Relaxed structures: amorphous SiO2/HfO2 with an oxide layer of 75% Mg and 25% Po

Each slab has the added oxide between SiO2 below and HfO2 above. Learned potentials melted, quenched and relaxed it. DFT then relaxed only its middle, for up to 12 steps.

A slab (Hf24Mg6O106Po2Si24), relaxed in r2SCAN:
162
Lattice="10.5 0 0 0 10.5 0 0 0 29" pbc="T T F"
O 7.549 8.555 5.452
O 9.002 6.321 5.633
O 10.416 8.448 5.588
O 5.518 10.246 5.796
O 6.22 2.295 5.983
Si 8.935 7.883 5.993
O 3.552 1.296 6.093
O 8.865 1.651 6.176
O 2.024 6.709 6.245
O 2.268 9.375 6.205
O 0.997 1.225 6.322
O 8.237 4.099 6.443
O 0.493 4.634 6.391
Si 5.123 1.172 6.473
Si 1.264 8.144 6.492
Si 6.49 9.203 6.53
Si 2.34 0.419 6.727
Si 7.66 2.62 6.695
Si 9.44 5.14 6.661
Si 10.136 1.412 7.146
Si 1.809 5.321 7.112
O 3.163 4.462 7.414
O 5.609 8.139 7.386
O 8.773 8.165 7.601
O 7.305 10.165 7.579
O 9.89 0.076 8.025
O 0.75 8.021 8.041
O 5.156 1.197 8.111
O 9.471 5.821 8.139
O 10.246 2.674 8.175
O 2.434 0.303 8.337
O 7.465 2.416 8.299
Si 8.641 9.618 8.303
O 1.423 5.681 8.665
O 5.323 3.706 8.811
Si 4.047 4.688 8.806
O 4.529 6.225 8.817
Si 0.167 6.698 8.837
Si 5.025 7.752 8.862
Si 6.013 2.256 9.008
O 3.753 8.69 9.278
Si 2.894 9.981 9.646
Si 10.218 2.89 9.786
O 8.433 9.181 9.856
O 6.025 8.161 10.029
O 9.416 4.228 10.163
O 3.318 4.488 10.223
O 1.241 2.968 10.333
O 7.786 6.429 10.283
O 10.292 6.748 10.405
O 9.505 1.642 10.523
O 1.58 9.612 10.545
O 3.797 0.413 10.613
O 6.245 1.943 10.569
Si 7.516 8.032 10.61
Si 9.104 5.663 10.84
Si 2.362 3.695 11.237
O 3.318 2.591 11.976
Si 3.693 1.032 12.092
Si 9.484 1.395 12.138
Si 1.207 9.722 12.109
Si 6.473 1.938 12.194
O 7.587 8.196 12.18
O 10.187 10.361 12.306
O 8.95 5.374 12.404
O 7.886 1.123 12.513
O 1.867 4.531 12.51
O 2.376 0.236 12.807
O 5.19 1.02 12.761
O 1.18 8.254 12.768
O 10.236 2.524 12.932
O 6.483 3.416 12.857
Po 6.543 5.618 13.088
Mg 0.003 4.412 13.164
Mg 8.642 9.267 13.337
O 4.727 5.516 13.944
Mg 3.226 4.142 14.036
Si 0.856 7.504 14.202
O 0.304 5.952 14.337
O 7.27 6.589 14.692
O 9.954 8.202 14.689
Mg 1.687 1.083 14.81
O 3.276 2.314 14.753
O 10.419 0.429 14.942
O 7.694 9.583 14.987
O 2.158 7.646 15.11
Mg 3.815 6.474 15.558
O 2.806 4.83 15.808
O 2.994 10.491 15.849
O 4.658 8.263 15.855
Hf 9.475 6.199 15.97
Hf 6.593 8.235 15.953
Hf 9.502 9.809 16.133
Po 4.436 1.407 16.152
O 8.45 4.58 16.19
O 8.463 7.719 16.862
Hf 2.7 8.737 16.914
O 0.628 9.003 17.043
O 0.4 6.024 17.295
O 0.858 3.083 17.355
O 5.827 3.086 17.355
O 6.158 6.379 17.539
O 6.719 9.586 17.538
Hf 1.948 4.703 17.559
O 3.291 6.88 17.732
O 9.391 0.404 17.844
O 3.551 1.895 17.835
Hf 7.407 4.239 17.862
O 8.395 2.719 18.648
O 2.538 9.689 18.563
O 8.555 5.7 18.842
Hf 7.597 7.404 18.767
Hf 7.653 0.142 18.88
O 3.528 4.49 18.889
Hf 10.357 2.77 19.043
Hf 0.606 9.727 18.997
Hf 4.8 2.842 19.146
Hf 4.681 6.248 19.071
Mg 10.407 6.25 19.335
O 8.608 8.958 19.363
O 6.099 1.253 19.609
O 0.765 4.511 19.579
O 6.005 4.575 19.56
O 0.768 1.151 19.679
O 5.884 7.825 19.677
O 0.76 7.937 19.707
O 4.715 2.856 21.309
O 9.967 2.859 21.299
O 4.716 6.353 21.308
O 9.967 6.352 21.299
O 4.72 9.853 21.307
O 9.97 9.851 21.299
O 1.995 2.848 21.501
O 7.242 2.852 21.504
O 1.995 6.348 21.503
O 7.244 6.351 21.504
O 1.997 9.848 21.498
O 7.245 9.851 21.5
Hf 0.885 1.097 21.783
Hf 6.132 1.1 21.792
Hf 0.881 4.598 21.786
Hf 6.13 4.602 21.794
Hf 0.884 8.097 21.783
Hf 6.133 8.101 21.792
Hf 3.465 2.847 22.893
Hf 8.719 2.851 22.886
Hf 3.467 6.347 22.893
Hf 8.72 6.349 22.887
Hf 3.467 9.847 22.89
Hf 8.721 9.849 22.884
O 2.32 1.096 23.314
O 4.763 1.101 23.264
O 7.575 1.1 23.314
O 10.014 1.103 23.253
O 2.319 4.596 23.316
O 4.76 4.602 23.267
O 7.573 4.601 23.317
O 10.013 4.603 23.26
O 2.32 8.099 23.314
O 4.762 8.1 23.264
O 7.574 8.102 23.315
O 10.015 8.099 23.255

A slab (Hf24Mg6O106Po2Si24), relaxed in r2SCAN:
162
Lattice="10.5 0 0 0 10.5 0 0 0 28" pbc="T T F"
O 5.884 4.93 5.013
O 6.747 2.186 5.099
O 7.482 9.965 5.165
O 4.007 6.961 5.298
O 6.456 7.503 5.311
O 4.28 2.982 5.462
O 2.08 8.963 5.506
O 2.395 1.121 5.581
O 1.597 6.34 5.635
Si 5.82 3.424 5.669
O 1.711 3.65 5.665
Si 5.43 6.338 5.741
Si 7.099 0.85 5.966
Si 2.645 7.499 5.987
O 8.898 7.745 6.024
Si 7.484 8.54 5.977
Si 2.865 2.581 6.102
O 9.919 5.189 6.085
Si 1.023 4.974 6.276
Si 1.762 10.338 6.336
O 0.201 0.15 6.665
O 5.765 0.5 6.865
Si 9.241 6.435 6.914
O 8.332 1.097 6.986
O 6.34 3.605 7.21
O 5.428 6.012 7.356
O 7.07 8.876 7.525
O 7.943 5.783 7.605
O 2.886 7.628 7.592
O 3.097 2.569 7.701
Si 9.657 0.679 7.796
O 2.472 10.2 7.78
O 1.308 4.886 7.878
Si 6.574 5.019 7.993
O 10.321 6.966 8.035
Si 6.027 9.979 8.116
Si 3.154 8.936 8.514
O 10.076 2.051 8.59
O 4.735 9.194 8.644
O 9.801 9.912 8.86
Si 0.589 5.837 8.998
Si 3.276 2.826 9.279
O 6.574 0.266 9.421
O 6.547 4.864 9.575
O 9.851 5.029 9.743
O 3.828 4.269 9.797
O 2.128 9.008 9.808
O 4.295 1.665 9.874
O 1.816 2.751 9.915
Si 0.379 2.08 10.019
O 1.658 6.247 10.047
Si 0.42 9.596 10.063
Si 5.736 1.218 10.477
O 0.638 0.608 10.587
O 6.635 2.51 10.754
Si 6.655 4.107 11.012
O 0.03 8.512 11.131
O 10.086 2.888 11.202
Si 9.657 4.487 11.246
Si 3.818 4.97 11.277
Mg 1.842 7.649 11.266
O 3.782 6.582 11.566
O 8.075 4.555 11.663
Po 6.427 8.774 11.741
O 5.565 0.203 11.782
O 5.351 4.593 11.854
O 2.703 4.345 12.277
O 0.111 5.255 12.31
O 8.601 1.112 12.931
O 2.472 8.506 12.97
O 7.926 8.514 12.971
O 1.37 0.5 13.142
Mg 10.431 1.769 13.16
Si 1.364 4.639 13.251
O 5.409 8.163 13.331
Hf 3.714 6.936 13.649
O 6.295 2.52 13.743
O 0.844 3.325 13.924
Si 2.096 9.845 13.884
Si 7.521 1.46 14.038
O 1.863 5.958 14.143
Mg 4.835 1.073 14.245
Po 9.949 8.037 14.159
O 6.567 0.181 14.538
Mg 6.827 8.784 14.752
O 3.426 10.248 14.777
Mg 5.504 3.843 14.94
O 4.371 5.458 14.906
O 9.145 6.524 15.086
O 1.149 9.215 15.115
O 8.432 2.155 15.25
O 4.121 2.499 15.39
O 8.824 9.232 15.358
O 3.649 7.78 15.455
Hf 3.009 5.953 16.453
O 6.782 7.878 16.645
Hf 2.882 9.212 16.617
O 6.714 4.043 16.651
O 1.684 4.222 16.756
Mg 8.229 6.046 16.816
O 1.595 7.506 16.879
O 2.191 0.75 16.985
Hf 3.071 2.649 16.963
Hf 8.275 2.655 17.089
O 7.422 0.655 17.235
Hf 8.326 9.254 17.284
O 4.032 4.502 17.508
O 9.223 4.495 17.546
O 4.659 9.683 17.694
O 3.946 7.056 17.893
O 9.149 7.43 17.88
O 10.018 2.134 17.979
O 10.023 9.762 18.131
O 4.609 2.179 18.234
Hf 5.665 7.734 18.349
Hf 5.849 0.639 18.448
Hf 0.482 4.111 18.358
Hf 5.724 4.1 18.408
Hf 0.852 0.716 18.465
Hf 0.498 7.769 18.474
O 6.629 5.935 18.802
O 7.057 2.53 18.926
O 1.881 9.366 18.891
O 1.834 2.539 18.951
O 1.292 5.901 18.951
O 6.97 9.344 18.977
O 0.521 0.693 20.576
O 5.772 0.691 20.578
O 0.517 4.181 20.586
O 5.768 4.18 20.58
O 0.519 7.679 20.575
O 5.77 7.681 20.573
O 3.045 0.683 20.766
O 8.295 0.687 20.774
O 3.042 4.179 20.78
O 8.293 4.184 20.783
O 3.041 7.677 20.764
O 8.292 7.685 20.771
Hf 1.925 2.43 21.066
Hf 7.177 2.434 21.068
Hf 1.925 5.928 21.065
Hf 7.177 5.933 21.062
Hf 1.929 9.431 21.053
Hf 7.18 9.435 21.061
Hf 4.511 0.68 22.157
Hf 9.765 0.684 22.16
Hf 4.513 4.178 22.163
Hf 9.761 4.183 22.169
Hf 4.51 7.678 22.152
Hf 9.761 7.683 22.158
O 0.553 2.43 22.539
O 5.801 2.432 22.537
O 0.552 5.935 22.537
O 5.801 5.932 22.529
O 0.553 9.435 22.52
O 5.801 9.431 22.524
O 3.362 2.426 22.592
O 8.613 2.433 22.596
O 3.363 5.933 22.588
O 8.611 5.938 22.59
O 3.362 9.428 22.578
O 8.614 9.434 22.589

A slab (Hf24Mg6O106Po2Si24), relaxed in r2SCAN:
162
Lattice="10.5 0 0 0 10.5 0 0 0 28" pbc="T T F"
O 0.84 8.941 5.048
O 9.098 7.178 5.29
O 3.725 9.862 5.311
O 5.346 7.885 5.367
O 6.382 10.398 5.501
O 1.665 0.791 5.614
O 8.989 4.465 5.552
O 8.192 1.866 5.707
O 4.191 5.452 5.743
O 2.261 3.598 5.779
O 6.791 5.821 5.767
Si 9.937 8.491 5.826
Si 2.143 9.735 5.752
Si 5.168 9.394 5.934
O 8.937 9.77 5.916
Si 8.383 5.905 6.037
Si 7.77 0.373 6.215
Si 5.375 6.476 6.165
Si 1.586 2.216 6.377
Si 9.028 3.075 6.404
O 0.037 2.566 6.582
Si 2.922 4.879 6.571
O 1.899 6.135 6.809
O 2.336 8.826 7.113
O 10.449 7.977 7.281
Si 1.474 7.513 7.589
O 5.347 9.317 7.563
O 8.534 5.994 7.662
O 7.542 0.557 7.811
O 2.355 1.893 7.763
O 5.153 6.781 7.762
O 8.458 3.424 7.902
O 3.437 4.273 8.001
Si 5.214 8.133 8.677
Si 2.932 2.97 8.816
Si 8.52 4.809 8.772
O 9.889 1.097 9.066
O 1.543 7.115 9.116
Si 8.39 0.618 9.253
O 10.006 4.875 9.373
O 3.886 8.467 9.504
O 4.202 2.593 9.718
O 1.622 3.209 9.833
O 7.268 5.079 9.774
O 6.323 7.672 9.778
O 8.436 9.693 10.105
Mg 0.84 0.881 10.247
Mg 5.682 3.771 10.21
O 7.471 1.58 10.256
Si 0.505 4.244 10.463
O 2.609 0.033 10.579
Si 0.988 7.063 10.622
Si 6.467 6.326 10.695
O 10.019 7.693 10.758
Si 3.143 9.032 10.806
O 5.205 5.455 11.141
O 1.166 5.543 11.165
Si 9.42 9.143 11.284
O 10.058 3.399 11.415
O 2.026 8.016 11.389
O 0.093 10.192 11.649
Si 7.27 1.769 11.891
O 6.425 3.16 11.922
Po 4.304 1.336 11.956
O 7.323 6.695 11.979
O 4.175 8.95 12.079
O 6.216 0.702 12.545
O 8.672 1.708 12.698
O 8.656 8.811 12.678
Si 9.918 2.751 12.903
O 3.863 3.055 12.961
O 0.855 2.091 13.184
Mg 5.421 4.413 13.176
Mg 1.117 0.041 13.345
Si 7.956 7.474 13.263
O 3.147 0.672 13.479
O 3.583 6.626 13.52
Si 3.601 8.237 13.452
O 9.031 6.407 13.848
O 9.456 3.838 13.97
O 2.194 8.853 14.032
O 6.909 7.795 14.413
O 7.013 4.708 14.57
Si 8.62 5.044 14.649
O 4.595 8.786 14.639
Hf 2.583 2.561 14.682
O 1.548 4.344 14.943
O 4.182 4.266 15.116
O 1.438 0.791 15.222
Hf 2.932 5.764 15.194
Hf 3.275 10.181 15.438
O 4.012 1.496 15.835
Hf 6.001 8.097 16.145
O 9.21 5.209 16.168
Po 5.993 4.374 16.722
O 4.122 6.628 16.694
O 9.834 2.487 16.782
O 1.552 6.151 16.85
O 7.156 9.583 16.751
O 9.974 9.632 16.844
O 6.912 2.485 16.88
O 1.902 2.724 16.864
O 6.885 6.394 16.882
Hf 0.386 4.24 17.008
O 4.608 9.473 17.048
O 2.038 9.631 16.968
Hf 0.492 0.796 17.14
Mg 5.91 0.725 17.283
Mg 0.721 8.079 17.31
O 4.269 4.3 18.147
O 9.636 7.627 18.33
Hf 8.467 9.526 18.313
Hf 8.408 2.51 18.351
Hf 3.177 2.621 18.42
Hf 2.995 6.034 18.355
Hf 8.327 6.157 18.365
O 9.6 4.398 18.547
Hf 3.281 9.828 18.521
O 4.378 1.064 18.559
O 9.598 0.839 18.661
O 7.05 4.374 18.729
O 1.837 0.868 18.827
O 1.804 4.403 18.825
O 2.232 7.889 18.846
O 7.141 0.805 18.87
O 7.141 7.893 18.925
O 3.025 2.613 20.511
O 8.274 2.624 20.502
O 3.027 6.119 20.509
O 8.277 6.11 20.502
O 3.023 9.615 20.51
O 8.271 9.612 20.502
O 0.499 2.617 20.697
O 5.747 2.617 20.697
O 0.502 6.118 20.701
O 5.75 6.116 20.695
O 0.497 9.617 20.696
O 5.746 9.617 20.698
Hf 1.616 0.867 20.992
Hf 6.863 0.867 20.985
Hf 1.619 4.367 20.993
Hf 6.87 4.366 20.988
Hf 1.618 7.868 20.994
Hf 6.866 7.867 20.984
Hf 4.285 2.615 22.093
Hf 9.532 2.616 22.086
Hf 4.287 6.115 22.091
Hf 9.531 6.114 22.088
Hf 4.281 9.615 22.093
Hf 9.53 9.615 22.085
O 0.18 0.866 22.514
O 2.99 0.865 22.464
O 5.433 0.866 22.517
O 8.24 0.868 22.45
O 0.184 4.364 22.516
O 2.996 4.368 22.463
O 5.437 4.365 22.515
O 8.243 4.368 22.463
O 0.182 7.868 22.518
O 2.993 7.868 22.466
O 5.435 7.865 22.514
O 8.241 7.864 22.454

A slab (Hf24Mg6O106Po2Si24), relaxed in r2SCAN:
162
Lattice="10.5 0 0 0 10.5 0 0 0 29" pbc="T T F"
O 9.739 0.756 5.49
O 1.187 9.284 5.62
O 9.006 8.667 5.818
O 8.738 3.546 5.917
O 8.251 6.157 5.902
Si 10.173 9.781 6.077
O 3.973 8.956 6.219
O 6.047 0.08 6.335
O 2.245 6.961 6.277
Si 9.345 2.083 6.401
O 5.645 2.652 6.427
O 3.972 4.904 6.426
O 6.487 8.022 6.488
Si 2.411 8.58 6.492
Si 8.047 7.609 6.615
Si 8.325 4.835 6.839
O 3.032 2.526 6.945
Si 5.438 9.182 6.895
Si 6.451 1.424 7.139
O 0.265 2.458 7.067
Si 4.377 3.445 7.058
Si 2.793 5.747 7.205
O 8.058 1.578 7.261
Si 1.647 2.975 7.699
O 1.712 4.614 7.677
O 6.914 4.845 7.686
O 10.213 9.863 7.698
O 9.506 5.06 7.951
O 2.159 9.079 8.028
O 8.411 7.379 8.224
O 3.34 6.514 8.518
O 5.422 9.258 8.538
O 4.755 3.789 8.619
O 0.404 7.352 8.621
Si 0.667 8.96 8.641
O 5.941 1.275 8.672
Si 9.608 6.411 8.85
O 1.731 2.239 9.129
Si 6.05 4.673 9.067
Si 5.917 10.411 9.545
O 5.404 5.916 9.883
Si 3.853 6.485 10.085
O 0.444 9.346 10.146
O 7.004 3.911 10.15
O 7.344 9.98 10.162
O 9.77 6.015 10.389
Si 1.423 2.416 10.706
O 4.914 0.153 10.792
O 0.329 3.612 10.999
O 2.68 5.865 10.973
O 4.215 7.839 11.04
O 0.832 1.06 11.309
O 2.825 2.694 11.469
Si 10.069 4.92 11.521
Si 7.813 9.467 11.637
Si 0.275 10.072 11.568
Si 7.244 3.774 11.749
O 7.869 7.915 11.85
O 9.219 10.189 11.976
O 7.718 2.291 12.143
O 8.576 4.72 12.149
Mg 1.606 7.062 12.115
Si 5.216 0.149 12.371
O 1.067 9.088 12.563
O 6.199 4.549 12.681
Si 4.29 7.877 12.683
O 6.736 10.199 12.71
O 0.295 5.659 12.794
Mg 7.243 6.403 12.787
O 4.801 1.588 12.971
Si 3.35 2.357 12.953
O 4.271 9.515 13.103
O 5.478 7.04 13.349
O 2.939 7.461 13.465
O 2.344 1.252 13.633
O 10.25 1.454 13.805
Mg 4.722 5.178 13.822
O 3.422 3.647 13.872
Mg 2.317 9.322 14.026
Po 8.336 1.97 14.185
O 8.372 6.666 14.615
Si 1.097 1.304 14.705
Hf 9.963 5.472 14.682
O 9.167 3.699 14.877
O 1.363 10.374 15.457
O 8.347 0.343 15.58
O 1.025 6.089 15.591
O 4.679 5.071 15.716
Po 7.597 8.391 15.669
Mg 3.187 3.537 15.817
O 1.313 2.381 15.873
O 9.172 8.368 16.839
O 6.65 7.207 17.075
O 3.456 2.002 17.256
O 6.541 1.888 17.383
O 2.928 4.571 17.449
O 3.191 7.125 17.401
O 6.548 9.799 17.352
O 3.301 9.953 17.427
Hf 1.622 0.711 17.479
O 10.024 5.07 17.49
Hf 4.901 5.831 17.489
Hf 1.468 5.985 17.546
Hf 8.231 0.651 17.569
O 6.694 4.734 17.575
O 10.204 0.113 17.71
Hf 4.939 0.753 17.903
Mg 8.238 5.935 17.971
O 8.661 2.355 18.559
O 1.28 2.324 18.739
O 1.08 7.612 18.682
Hf 6.705 3.354 18.912
Hf 3.153 8.548 18.878
Hf 10.003 8.841 18.872
Hf 3.15 3.302 18.994
Hf 10.149 3.66 18.967
Hf 6.636 8.48 18.995
O 4.965 7.42 19.089
O 8.42 7.513 19.169
O 4.897 2.152 19.337
O 4.791 4.682 19.297
O 1.532 10.01 19.346
O 1.399 4.819 19.426
O 4.92 9.934 19.437
O 8.243 10.072 19.359
O 8.367 4.663 19.517
O 3.134 3.595 21.061
O 6.622 3.593 21.064
O 10.109 3.595 21.059
O 3.144 8.847 21.054
O 6.634 8.844 21.059
O 10.124 8.845 21.057
O 3.13 0.874 21.248
O 10.125 0.873 21.25
O 6.628 0.874 21.257
O 3.132 6.122 21.258
O 6.628 6.123 21.263
O 10.127 6.12 21.257
Hf 1.377 5.014 21.541
Hf 8.374 5.008 21.547
Hf 1.378 10.264 21.534
Hf 4.88 10.26 21.538
Hf 8.376 10.259 21.54
Hf 4.88 5.009 21.55
Hf 3.126 2.345 22.642
Hf 6.624 2.346 22.649
Hf 10.121 2.346 22.642
Hf 3.135 7.6 22.642
Hf 6.633 7.6 22.649
Hf 10.13 7.598 22.643
O 1.369 3.644 23.009
O 4.874 3.642 23.027
O 8.368 3.643 23.025
O 1.385 8.898 23.006
O 4.885 8.896 23.017
O 8.381 8.895 23.02
O 1.375 1.205 23.06
O 4.872 1.2 23.065
O 8.377 1.2 23.067
O 1.381 6.458 23.066
O 4.879 6.454 23.074
O 8.383 6.452 23.071

A slab (Hf24Mg6O106Po2Si24), relaxed in r2SCAN:
162
Lattice="10.5 0 0 0 10.5 0 0 0 28" pbc="T T F"
O 8.508 2.124 5.142
O 0.157 7.94 5.109
O 2.84 7.321 5.192
O 8 7.351 5.152
O 0.565 1.267 5.296
O 2.162 9.77 5.306
O 5.884 2.443 5.381
O 5.411 6.386 5.357
O 3.276 1.653 5.512
O 7.429 4.682 5.51
O 9.048 9.944 5.507
Si 1.643 8.293 5.689
Si 9.534 1 5.774
Si 7.337 3.072 5.815
Si 6.974 6.236 5.828
Si 9.2 8.319 5.758
Si 1.981 0.748 5.921
Si 3.934 6.487 6.051
Si 4.66 1.943 6.331
O 3.195 5.057 6.276
O 4.979 0.571 7.147
O 1.437 8.235 7.286
O 9.583 1.3 7.378
O 7.467 2.858 7.423
O 4.41 3.12 7.42
O 7.012 6.582 7.429
O 9.196 7.953 7.361
O 4.149 7.168 7.493
O 1.915 0.639 7.567
Si 3.121 4.091 7.564
O 1.792 3.168 7.696
O 7.395 0.229 7.993
Si 8.22 1.629 8.181
Si 5.835 0.018 8.4
Si 8.152 7.243 8.39
O 5.64 8.935 8.595
Si 1.863 1.843 8.658
Si 4.339 8.049 8.829
Si 1.618 8.339 8.854
O 3.281 4.834 8.973
O 3.07 9.033 9.103
O 8.8 6.053 9.365
O 0.342 9.119 9.404
O 1.722 6.861 9.534
O 8.126 8.467 9.522
O 0.519 1.725 9.584
O 3.036 1.967 9.728
O 8.48 2.001 9.718
O 5.624 0.771 9.821
Si 3.017 5.996 10.031
O 4.346 6.976 10.046
Si 9.512 8.896 10.293
Si 9.759 1.43 10.537
Si 9.247 6.099 10.959
O 9.393 10.384 10.959
Si 2.749 1.787 11.329
O 9.846 7.612 11.256
Si 5.421 0.563 11.433
O 10.276 4.88 11.378
O 1.839 0.459 11.523
O 2.818 5.455 11.524
O 5.055 9.528 11.79
O 4.257 1.64 11.907
O 9.847 2.295 11.934
O 1.858 3.045 11.94
O 7.927 6.012 11.904
Si 0.343 3.609 12.292
O 6.713 0.702 12.444
O 5.716 7.09 13.101
Po 3.7 6.429 13.165
Si 7.282 6.553 13.304
Hf 1.271 10.375 13.303
Mg 8.306 1.167 13.624
O 1.916 8.526 13.61
Hf 6.088 9.376 13.556
O 7.836 7.995 13.811
O 9.922 10.453 13.84
O 0.285 3.901 13.877
O 4.041 4.625 13.996
O 2.386 1.191 14.184
O 7.307 5.326 14.334
O 4.499 9.7 14.575
O 7.871 2.64 14.933
Mg 8.953 4.274 14.882
O 7.322 10.359 14.878
Hf 2.641 3.156 15.028
Mg 5.802 3.998 15.029
Mg 9.086 9.067 15.12
O 3.019 6.871 15.21
Si 1.788 7.993 15.155
O 4.429 2.412 15.45
O 0.281 7.562 15.414
Hf 3.657 0.411 15.938
O 2.215 9.213 16.176
O 2.023 1.763 16.458
O 2.331 4.365 16.537
Po 7.336 1.161 16.638
O 8.863 5.172 16.647
O 9.128 0.163 16.721
O 5.629 5.201 16.676
O 5.389 0.178 16.917
O 5.567 7.823 16.881
O 8.71 7.986 16.868
Hf 3.986 6.528 17.133
Hf 7.251 6.582 17.244
Mg 10.414 6.648 17.173
O 1.981 6.833 17.561
O 3.216 10.449 18.116
Hf 1.916 8.776 18.339
Hf 1.775 1.416 18.355
Hf 5.563 9.278 18.394
Hf 9.076 9.398 18.365
Hf 8.95 4.123 18.465
Hf 2.037 4.604 18.524
O 0.507 10.322 18.465
O 7.285 10.43 18.523
O 7.339 2.8 18.62
Mg 5.666 4.239 18.583
O 0.135 5.256 18.596
O 3.907 5.326 18.685
O 0.237 2.706 18.827
O 7.386 5.391 18.777
O 3.84 8.013 18.806
O 3.246 2.734 18.876
O 0.06 7.942 18.861
O 7.132 7.961 18.878
O 1.931 3.925 20.524
O 5.428 3.931 20.521
O 8.93 3.925 20.519
O 1.932 9.173 20.523
O 5.429 9.18 20.519
O 8.926 9.176 20.52
O 1.929 1.396 20.715
O 5.428 1.403 20.713
O 8.93 1.399 20.715
O 1.929 6.646 20.717
O 8.929 6.648 20.71
O 5.429 6.653 20.72
Hf 0.18 2.513 21.005
Hf 3.678 2.516 21.005
Hf 7.179 2.517 21.002
Hf 0.18 7.762 21.002
Hf 3.678 7.765 21.007
Hf 7.18 7.767 21.003
Hf 1.928 5.176 22.108
Hf 5.428 5.18 22.108
Hf 8.928 5.179 22.102
Hf 1.928 10.426 22.107
Hf 5.428 10.43 22.103
Hf 8.928 10.428 22.105
O 0.179 1.074 22.534
O 3.678 1.076 22.531
O 7.178 1.077 22.528
O 0.179 3.883 22.476
O 3.68 3.884 22.48
O 7.179 3.885 22.476
O 0.176 6.325 22.531
O 3.677 6.326 22.535
O 7.182 6.327 22.53
O 0.177 9.132 22.474
O 3.68 9.134 22.48
O 7.179 9.135 22.478

A slab (Hf24Mg6O106Po2Si24), relaxed in r2SCAN:
162
Lattice="10.5 0 0 0 10.5 0 0 0 29" pbc="T T F"
O 2.934 7.616 5.34
O 2.021 5.082 5.494
O 2.283 10.496 5.708
O 10.009 3.853 5.859
O 4.697 5.555 5.898
Si 3.159 6.142 6.024
O 1.854 2.555 6.114
O 7.084 4.106 6.114
Si 2.674 8.983 6.222
Si 1.091 3.98 6.292
O 6.705 0.15 6.473
Si 2.622 1.268 6.692
O 4.266 1.364 6.68
Si 8.585 3.684 6.705
O 9.384 10.019 6.669
Si 6.032 5.204 6.788
O 4.204 9.258 6.799
O 8.49 2.088 7.049
O 6.965 6.523 7.042
Si 5.177 0.056 7.079
O 1.292 8.655 7.053
Si 8.154 0.487 7.2
O 9.471 7.399 7.272
Si 10.236 8.835 7.465
O 2.877 6.383 7.611
O 1.141 4.42 7.858
O 8.774 4.814 7.886
Si 8.352 6.4 7.904
O 2.164 1.002 8.252
O 5.543 4.683 8.262
O 5.476 10.496 8.642
Si 2.068 5.465 8.675
O 8.065 0.122 8.778
O 4.05 2.712 9.009
O 10.206 9.215 9.045
Si 4.586 4.165 9.426
O 8.105 6.472 9.485
Si 2.865 1.754 9.555
O 3.216 4.958 9.667
O 1.116 6.311 9.674
O 3.528 8.858 9.925
Si 8.899 9.723 9.871
Si 4.598 9.996 9.967
O 1.725 2.534 10.383
O 9.345 4.282 10.392
O 7.877 8.645 10.424
O 3.731 0.809 10.567
Po 8.854 2.326 10.743
O 5.42 4.322 10.77
Si 8.688 5.695 10.768
O 9.395 0.178 11.088
O 5.712 9.731 11.121
O 5.72 7.023 11.157
Si 0.909 6.226 11.296
Si 6.575 8.397 11.376
O 9.819 6.55 11.513
Mg 2.601 8.896 11.678
O 1.228 4.723 11.819
O 7.516 5.392 11.835
Si 5.867 5.507 11.796
Si 1.429 3.137 11.893
O 7.497 2.309 12.113
O 10.427 2.395 12.203
O 1.633 7.295 12.22
O 1.622 0.072 12.254
O 7.195 8.285 12.848
Mg 3.495 0.953 12.902
O 2.59 2.793 12.936
Hf 10.453 0.317 13.062
O 5.301 5.163 13.217
O 3.708 9.522 13.202
O 9.828 8.884 13.317
O 8.11 0.125 13.779
O 5.069 1.998 13.755
Si 8.268 9 13.83
Mg 4.134 3.774 13.965
Mg 0.535 7.432 14.018
Hf 6.976 1.838 14.094
Po 8.018 5.548 14.407
O 7.886 3.494 14.631
O 9.948 5.86 14.581
Si 3.463 8.833 14.64
O 4.399 7.515 14.73
O 0.251 0.973 14.905
O 1.926 8.392 14.991
O 8.069 8.149 15.156
O 3.896 9.907 15.792
O 4.24 4.577 15.907
O 6.709 1.025 16.087
O 6.964 5.751 16.208
Hf 5.06 6.657 16.346
O 10.065 9.323 16.306
Si 0.07 0.354 16.39
O 3.906 2.027 16.786
O 6.156 8.539 16.85
Mg 1.559 8.333 16.988
Si 4.556 3.497 17.11
Hf 5.28 10.305 17.12
O 1.507 0.259 17.203
Hf 8.288 8.631 17.16
O 9.604 1.191 17.415
O 6.138 3.46 17.399
O 3.28 7.056 17.398
O 0.593 6.68 17.462
O 1.092 3.482 17.62
Hf 7.482 1.85 17.821
O 8.61 3.645 17.782
Mg 2.017 5.326 17.774
Hf 2.248 1.954 18.012
O 8.378 6.964 18.147
Hf 7.315 5.191 18.244
O 5.521 6.33 18.309
O 7.833 10.206 18.329
O 3.698 3.947 18.451
O 5.788 1.103 18.781
O 4.402 9.479 18.813
O 9.955 8.856 18.875
Hf 10.134 3.596 19.156
Hf 10.252 6.877 19.211
Hf 4.067 7.464 19.314
Hf 9.633 0.185 19.462
O 0.642 1.751 19.549
O 1.047 5.166 19.534
O 3.19 1.616 19.74
O 1.989 8.022 19.652
O 8.424 1.901 19.762
O 8.88 5.219 19.776
O 6.377 4.449 19.883
Hf 4.559 0.252 20.458
Hf 4.534 3.847 20.506
O 3.625 5.797 20.546
O 6.042 7.13 20.84
O 4.027 8.504 21.128
O 0.5 10.312 21.127
O 5.394 2.168 21.192
O 0.135 3.668 21.252
O 0.354 6.928 21.267
O 8.511 10.287 21.25
Hf 1.711 1.676 21.389
Hf 7.317 1.533 21.541
O 2.759 3.494 21.541
Hf 7.35 5.356 21.506
O 8.396 7.146 21.504
Hf 1.654 5.289 21.566
Hf 1.942 8.713 21.575
O 8.005 3.452 21.745
O 2.938 0.137 21.813
Hf 7.013 8.655 21.912
O 6.01 10.449 21.909
O 5.441 4.869 22.286
Hf 4.567 6.732 22.365
O 2.572 6.879 22.627
Hf 9.818 10.386 22.839
Hf 9.642 3.501 22.946
Hf 9.757 7.039 22.965
O 0.53 1.717 23.052
O 8.526 1.536 23.233
O 0.611 8.764 23.205
O 0.523 5.143 23.274
O 8.546 5.326 23.286
O 5.843 7.859 23.317
O 8.584 8.796 23.39
